Relaxed surfaces of TaGeCo (F-43m)

Miller indices refer to the conventional cell with roughly a = 5.7 Å. A slab's termination, or an adsorbate's site, needn't be the most stable one. Unless it was free, the lattice is the bulk crystal's, which may come from another functional.

A (110) slab (8 Co, 8 Ge and 8 Ta atoms), relaxed in r2SCAN+rVV10:
24
Lattice="3.9943 0 0 0 5.6488 0 0 0 28.8802" pbc="T T F"
Ge 0 2.76 7.429
Co 1.997 1.353 7.523
Ta 0 5.558 7.483
Ta 1.997 2.836 9.417
Co 0 4.288 9.438
Ge 1.997 0.015 9.457
Co 1.997 1.43 11.443
Ge 0 2.848 11.438
Ta 0 0.028 11.452
Ge 1.997 0.022 13.445
Ta 1.997 2.846 13.439
Co 0 4.26 13.443
Ta 0 0.021 15.441
Co 1.997 1.436 15.438
Ge 0 2.846 15.435
Ge 1.997 0.024 17.442
Ta 1.997 2.852 17.428
Co 0 4.255 17.437
Co 1.997 1.463 19.442
Ge 0 2.839 19.424
Ta 0 0.012 19.463
Ta 1.997 2.734 21.397
Co 0 4.178 21.357
Ge 1.997 5.585 21.451

A (331) slab (10 Co, 10 Ge and 10 Ta atoms), relaxed in r2SCAN+rVV10 with the first 12 atoms held:
30
Lattice="3.9943 0 0 1.9972 8.7055 0 0 0 27.2114" pbc="T T F"
Ge 3.994 3.665 11.338
Co 1.997 2.291 11.662
Ta 3.994 0.916 11.986
Ge 1.997 6.873 12.634
Co 3.994 5.498 12.958
Ta 1.997 4.124 13.282
Ge 1.997 1.375 13.93
Co 0 0 14.254
Ta 3.994 7.331 14.578
Ge 3.994 4.582 15.226
Co 1.997 3.207 15.55
Ta 3.994 1.833 15.874
Ge 3.994 2.504 7.663
Co 1.997 1.258 7.894
Ta 1.997 8.535 8.172
Ge 1.997 5.888 8.732
Co 3.994 4.561 9.053
Ta 1.998 3.202 9.348
Ge 1.997 0.441 10.071
Co 1.997 7.795 10.373
Ta 3.994 6.397 10.672
Ge 1.997 7.801 16.538
Co 3.994 6.454 16.853
Ta 1.997 5.044 17.174
Ge 1.997 2.237 17.812
Co 3.994 0.896 18.168
Ta 3.995 8.181 18.489
Ge 3.994 5.466 19.151
Co 1.997 4.04 19.347
Ta 3.995 2.734 19.673

A (100) slab (12 Co, 12 Ge and 12 Ta atoms), relaxed in r2SCAN+rVV10 with the first 22 atoms held:
36
Lattice="3.9943 0 0 0 7.9887 0 0 0 31.8465" pbc="T T F"
Ge 0 0 11.687
Ta 1.997 1.997 11.687
Ge 0 3.994 11.687
Ta 1.997 5.992 11.687
Co 0 1.997 13.099
Co 0 5.992 13.099
Ta 0 0 14.511
Ge 1.997 1.997 14.511
Ta 0 3.994 14.511
Ge 1.997 5.992 14.511
Co 1.997 0 15.923
Co 1.997 3.994 15.923
Ge 0 0 17.335
Ta 1.997 1.997 17.335
Ge 0 3.994 17.335
Ta 1.997 5.992 17.335
Co 0 1.997 18.748
Co 0 5.992 18.748
Ta 0 0 20.16
Ge 1.997 1.997 20.16
Ta 0 3.994 20.16
Ge 1.997 5.992 20.16
Co 0 5.992 7.639
Ge 1.997 1.997 8.8
Ge 1.997 5.992 8.803
Ta 0 0.093 8.896
Ta 0 3.901 8.896
Co 1.997 3.997 10.297
Co 1.997 7.986 10.297
Co 1.997 0.048 21.556
Co 1.997 3.946 21.556
Ta 1.997 5.992 22.923
Ta 1.997 1.997 22.961
Ge 0 0.05 23.073
Ge 0 3.944 23.073
Co 0 5.992 24.237

A (110) slab (11 Co, 11 Ge and 11 Ta atoms), relaxed in r2SCAN+rVV10 with the first 9 atoms held:
33
Lattice="3.9943 0 0 0 5.6488 0 0 0 34.8717" pbc="T T F"
Ta 0 0 15.439
Co 1.997 1.412 15.439
Ge 0 2.824 15.439
Ge 1.997 0 17.436
Ta 1.997 2.824 17.436
Co 0 4.237 17.436
Ta 0 0 19.433
Co 1.997 1.412 19.433
Ge 0 2.824 19.433
Ge 0 2.741 7.429
Co 1.997 1.333 7.524
Ta 0 5.544 7.485
Ta 1.997 2.815 9.418
Co 0 4.267 9.439
Ge 1.997 5.642 9.456
Co 1.997 1.408 11.443
Ge 0 2.827 11.438
Ta 0 0.006 11.452
Ge 1.997 0 13.444
Ta 1.997 2.824 13.44
Co 0 4.238 13.442
Ge 1.997 0 21.428
Ta 1.997 2.824 21.432
Co 0 4.238 21.429
Ta 0 0.006 23.42
Co 1.997 1.408 23.429
Ge 0 2.827 23.433
Co 0 4.267 25.433
Ge 1.997 5.642 25.415
Ta 1.997 2.815 25.454
Co 1.997 1.333 27.347
Ge 0 2.741 27.443
Ta 0 5.544 27.387
